Relaxed structures from a DFT study of the reaction Al(CH3)3(g) → Al(CH3)2* + CH3* (dissociative adsorption; Al(CH3)2 goes to the As atom and CH3 to the Ga atom) at the two atoms of one dimer (bare Ga and bare As) on clean GaAs(001)-c(4×4)α

They can include metastable forms and reference structures, such as a clean host or a free molecule. Learned potentials proposed many of the starting structures, and made any amorphous part.

A slab (AlAs35C3Ga27H21), relaxed in r2SCAN+rVV10 with the first 28 atoms held:
87
Lattice="11.2954 0 0 0 11.2954 0 0 0 27.5" pbc="T T F"
H 0.589 0.589 6
H 6.237 0.589 6
H 2.235 2.235 6
H 7.882 2.235 6
H 5.058 5.058 6
H 10.706 5.058 6
H 0.589 6.237 6
H 6.237 6.237 6
H 2.235 7.882 6
H 7.882 7.882 6
H 5.058 10.706 6
H 10.706 10.706 6
As 1.412 1.412 6.994
As 7.06 1.412 6.994
As 4.236 4.236 6.994
As 9.883 4.236 6.994
As 1.412 7.06 6.994
As 7.06 7.06 6.994
As 4.236 9.883 6.994
As 9.883 9.883 6.994
Ga 2.824 0 8.406
Ga 8.472 0 8.406
Ga 0 2.824 8.406
Ga 5.648 2.824 8.406
Ga 2.824 5.648 8.406
Ga 8.472 5.648 8.406
Ga 0 8.472 8.406
Ga 5.648 8.472 8.406
As 9.875 1.435 9.814
As 4.233 1.461 9.819
As 1.461 4.233 9.821
As 7.098 4.203 9.813
As 4.204 7.097 9.814
As 9.887 7.105 9.821
As 1.434 9.876 9.814
As 7.105 9.888 9.823
Ga 0.022 0.022 11.222
Ga 5.697 0.058 11.207
Ga 5.619 5.618 11.167
Ga 0.053 5.696 11.207
Ga 2.906 2.905 11.274
Ga 8.556 2.881 11.261
Ga 2.881 8.557 11.259
Ga 8.599 8.598 11.255
As 7.09 7.086 12.442
As 1.459 1.458 12.589
As 10.017 4.24 12.635
As 4.239 10.023 12.631
As 7.126 1.463 12.666
As 1.459 7.127 12.66
As 4.28 4.274 12.757
As 9.966 9.967 12.769
Ga 8.446 5.648 13.82
Ga 5.653 8.453 13.807
Ga 2.834 0.155 14.118
Ga 5.652 2.749 14.147
Ga 0.155 2.834 14.114
Ga 2.746 5.648 14.131
Ga 8.665 0.261 14.168
Ga 0.259 8.665 14.166
As 9.883 7.047 15.244
As 7.049 9.882 15.245
As 7.14 4.345 15.445
As 4.34 7.141 15.412
As 10.182 1.393 15.71
As 4.217 1.477 15.667
As 1.483 4.215 15.656
As 1.391 10.18 15.71
Ga 9.317 3.566 16.135
Ga 3.562 9.309 16.127
Ga 6.351 6.373 16.534
As 8.188 8.184 16.667
As 10.912 5.381 16.784
As 5.38 10.896 16.789
H 5.263 5.001 18.106
C 5.653 5.94 18.508
H 4.8 6.57 18.758
Al 7.345 7.294 18.933
H 8.915 5.251 19.138
H 5.573 9.141 19.276
H 6.134 5.592 19.436
C 8.765 6.188 19.679
H 9.729 6.701 19.706
C 6.423 8.748 19.839
H 7.093 9.587 20.034
H 8.504 5.928 20.712
H 6.044 8.397 20.805

A slab (AlAs35C3Ga27H21), relaxed in r2SCAN+rVV10 with the first 28 atoms held:
87
Lattice="11.2954 0 0 0 11.2954 0 0 0 27.5" pbc="T T F"
H 0.589 0.589 6
H 6.237 0.589 6
H 2.235 2.235 6
H 7.882 2.235 6
H 5.058 5.058 6
H 10.706 5.058 6
H 0.589 6.237 6
H 6.237 6.237 6
H 2.235 7.882 6
H 7.882 7.882 6
H 5.058 10.706 6
H 10.706 10.706 6
As 1.412 1.412 6.994
As 7.06 1.412 6.994
As 4.236 4.236 6.994
As 9.883 4.236 6.994
As 1.412 7.06 6.994
As 7.06 7.06 6.994
As 4.236 9.883 6.994
As 9.883 9.883 6.994
Ga 2.824 0 8.406
Ga 8.472 0 8.406
Ga 0 2.824 8.406
Ga 5.648 2.824 8.406
Ga 2.824 5.648 8.406
Ga 8.472 5.648 8.406
Ga 0 8.472 8.406
Ga 5.648 8.472 8.406
As 9.875 1.435 9.815
As 4.232 1.462 9.819
As 1.461 4.233 9.821
As 7.097 4.203 9.814
As 4.204 7.097 9.814
As 9.887 7.105 9.82
As 1.434 9.876 9.814
As 7.104 9.887 9.823
Ga 0.022 0.022 11.222
Ga 5.696 0.058 11.206
Ga 5.618 5.617 11.167
Ga 0.052 5.696 11.207
Ga 2.906 2.904 11.274
Ga 8.556 2.88 11.261
Ga 2.88 8.556 11.26
Ga 8.598 8.596 11.255
As 7.09 7.085 12.442
As 1.459 1.458 12.589
As 10.016 4.24 12.635
As 4.239 10.023 12.63
As 7.125 1.462 12.665
As 1.457 7.127 12.66
As 4.279 4.274 12.758
As 9.965 9.966 12.768
Ga 8.445 5.648 13.822
Ga 5.655 8.455 13.806
Ga 2.835 0.154 14.118
Ga 5.652 2.748 14.148
Ga 0.155 2.834 14.113
Ga 2.745 5.648 14.131
Ga 8.666 0.262 14.166
Ga 0.258 8.666 14.166
As 9.882 7.046 15.247
As 7.049 9.881 15.246
As 7.138 4.342 15.447
As 4.339 7.141 15.408
As 10.183 1.392 15.708
As 4.217 1.475 15.668
As 1.482 4.216 15.656
As 1.39 10.18 15.71
Ga 9.317 3.564 16.135
Ga 3.561 9.307 16.126
Ga 6.346 6.369 16.532
As 8.182 8.179 16.669
As 10.91 5.379 16.786
As 5.379 10.893 16.79
H 5.243 5.009 18.102
C 5.638 5.946 18.506
H 4.787 6.581 18.753
Al 7.332 7.294 18.935
H 8.897 5.249 19.116
H 5.537 9.11 19.314
H 6.112 5.594 19.436
C 8.747 6.176 19.673
H 9.712 6.684 19.719
C 6.419 8.749 19.848
H 7.078 9.607 19.995
H 8.474 5.898 20.698
H 6.091 8.413 20.838

A slab (AlAs35C3Ga27H21), relaxed in r2SCAN+rVV10 with the first 28 atoms held:
87
Lattice="11.2954 0 0 0 11.2954 0 0 0 27.5" pbc="T T F"
H 0.589 0.589 6
H 6.237 0.589 6
H 2.235 2.235 6
H 7.882 2.235 6
H 5.058 5.058 6
H 10.706 5.058 6
H 0.589 6.237 6
H 6.237 6.237 6
H 2.235 7.882 6
H 7.882 7.882 6
H 5.058 10.706 6
H 10.706 10.706 6
As 1.412 1.412 6.994
As 7.06 1.412 6.994
As 4.236 4.236 6.994
As 9.883 4.236 6.994
As 1.412 7.06 6.994
As 7.06 7.06 6.994
As 4.236 9.883 6.994
As 9.883 9.883 6.994
Ga 2.824 0 8.406
Ga 8.472 0 8.406
Ga 0 2.824 8.406
Ga 5.648 2.824 8.406
Ga 2.824 5.648 8.406
Ga 8.472 5.648 8.406
Ga 0 8.472 8.406
Ga 5.648 8.472 8.406
As 9.876 1.435 9.813
As 4.234 1.459 9.821
As 1.459 4.233 9.821
As 7.095 4.207 9.813
As 4.208 7.095 9.812
As 9.883 7.108 9.823
As 1.435 9.876 9.813
As 7.107 9.883 9.824
Ga 0.026 0.026 11.221
Ga 5.698 0.05 11.208
Ga 5.622 5.622 11.174
Ga 0.049 5.698 11.205
Ga 2.906 2.905 11.273
Ga 8.551 2.879 11.254
Ga 2.882 8.551 11.253
Ga 8.599 8.599 11.267
As 7.087 7.088 12.466
As 1.46 1.462 12.591
As 10.018 4.23 12.627
As 4.229 10.019 12.63
As 7.128 1.459 12.657
As 1.463 7.126 12.653
As 4.278 4.278 12.757
As 9.974 9.973 12.77
Ga 8.478 5.649 13.826
Ga 5.651 8.482 13.828
Ga 2.83 0.155 14.122
Ga 5.637 2.732 14.126
Ga 0.152 2.835 14.12
Ga 2.73 5.636 14.129
Ga 8.671 0.27 14.167
Ga 0.274 8.668 14.158
As 9.9 7.078 15.244
As 7.083 9.891 15.256
As 7.148 4.284 15.466
As 4.287 7.149 15.462
As 10.188 1.394 15.715
As 4.22 1.475 15.662
As 1.472 4.221 15.668
As 1.392 10.18 15.716
Ga 9.361 3.58 16.163
Ga 6.46 6.461 16.17
Ga 3.583 9.359 16.163
As 8.179 8.159 16.678
As 10.916 5.416 16.807
As 5.41 10.923 16.803
H 8.097 0.001 18.45
H 9.808 10.884 18.593
H 5.771 8.82 18.963
C 8.825 10.748 19.055
Al 8.377 8.847 19.29
H 10.735 7.769 19.377
H 6.345 7.228 19.48
C 6.496 8.307 19.603
H 9.518 6.556 19.776
C 9.783 7.611 19.89
H 8.863 11.252 20.029
H 6.207 8.539 20.635
H 9.977 7.77 20.958
